Relaxed crystal structures

Li2MgSiO4 (Pc), relaxed in r2SCAN:
{"group": "Pc", "cell": {"a": 4.906, "b": 5.341, "c": 7.931, "beta": 127.99}, "sites": [["Li", "2a", 0, 0.1546, 0], ["Li", "2a", 0.2516, 0.3199, 0.7525], ["Mg", "2a", 0.7468, 0.3317, 0.247], ["Si", "2a", 0.4921, 0.1712, 0.5009], ["O", "2a", 0.1573, 0.1801, 0.4991], ["O", "2a", 0.3852, 0.316, 0.2847], ["O", "2a", 0.5987, 0.1197, 0.0033], ["O", "2a", 0.8145, 0.317, 0.7158]]}

Li2LuScO4 (I-4m2), relaxed in r2SCAN:
{"group": "I-4m2", "cell": {"a": 4.271, "c": 9.635}, "sites": [["Sc", "2a", 0, 0, 0], ["Lu", "2c", 0, 0.5, 0.25], ["Li", "2b", 0, 0, 0.5], ["Li", "2d", 0, 0.5, 0.75], ["O", "4e", 0, 0, 0.2192], ["O", "4f", 0, 0.5, 0.0161]]}

Li2LuScO4 (P2/c), relaxed in r2SCAN:
{"group": "P2/c", "cell": {"a": 5.235, "b": 6.399, "c": 5.49, "beta": 109.62}, "sites": [["Sc", "2e", 0, 0.1217, 0.25], ["Lu", "2e", 0, 0.6255, 0.25], ["Li", "2f", 0.5, 0.8823, 0.25], ["Li", "2f", 0.5, 0.337, 0.25], ["O", "4g", 0.2316, 0.1184, -0.0013], ["O", "4g", 0.2329, 0.6375, -0.0183]]}

Li2LuScO4 (P2/c), relaxed in r2SCAN:
{"group": "P2/c", "cell": {"a": 5.678, "b": 6.04, "c": 5.67, "beta": 115.76}, "sites": [["Sc", "2e", 0, 0.1216, 0.25], ["Lu", "2f", 0.5, 0.3716, 0.25], ["Li", "2f", 0.5, 0.8752, 0.25], ["Li", "2e", 0, 0.626, 0.25], ["O", "4g", 0.2204, 0.1189, 0.0215], ["O", "4g", 0.2654, 0.3686, 0.4771]]}

Li2YScO4 (P2/c), relaxed in r2SCAN:
{"group": "P2/c", "cell": {"a": 5.775, "b": 6.101, "c": 5.755, "beta": 116.29}, "sites": [["Sc", "2e", 0, 0.1201, 0.25], ["Y", "2f", 0.5, 0.3697, 0.25], ["Li", "2f", 0.5, 0.8746, 0.25], ["Li", "2e", 0, 0.6263, 0.25], ["O", "4g", 0.2162, 0.1162, 0.0222], ["O", "4g", 0.2634, 0.3656, 0.476]]}

Li2LuScO4 (P21/m), relaxed in r2SCAN:
{"group": "P2_1/m", "cell": {"a": 10.593, "b": 3.199, "c": 5.159, "beta": 90.54}, "sites": [["Sc", "2e", 0.8648, 0.25, -0.0506], ["Lu", "2e", 0.357, 0.25, 0.5545], ["Li", "2e", 0.0712, 0.25, 0.6001], ["Li", "2e", 0.5772, 0.25, 0.9058], ["O", "2e", 0.2097, 0.25, 0.8398], ["O", "2e", 0.7219, 0.25, 0.6792], ["O", "2e", 0.0237, 0.25, 0.2343], ["O", "2e", 0.5218, 0.25, 0.2585]]}

Li2MgZrO4 (I-4m2), relaxed in r2SCAN:
{"group": "I-4m2", "cell": {"a": 4.209, "c": 8.955}, "sites": [["Zr", "2a", 0, 0, 0], ["Mg", "2c", 0, 0.5, 0.25], ["Li", "2b", 0, 0, 0.5], ["Li", "2d", 0, 0.5, 0.75], ["O", "4e", 0, 0, 0.2314], ["O", "4f", 0, 0.5, 0.0137]]}
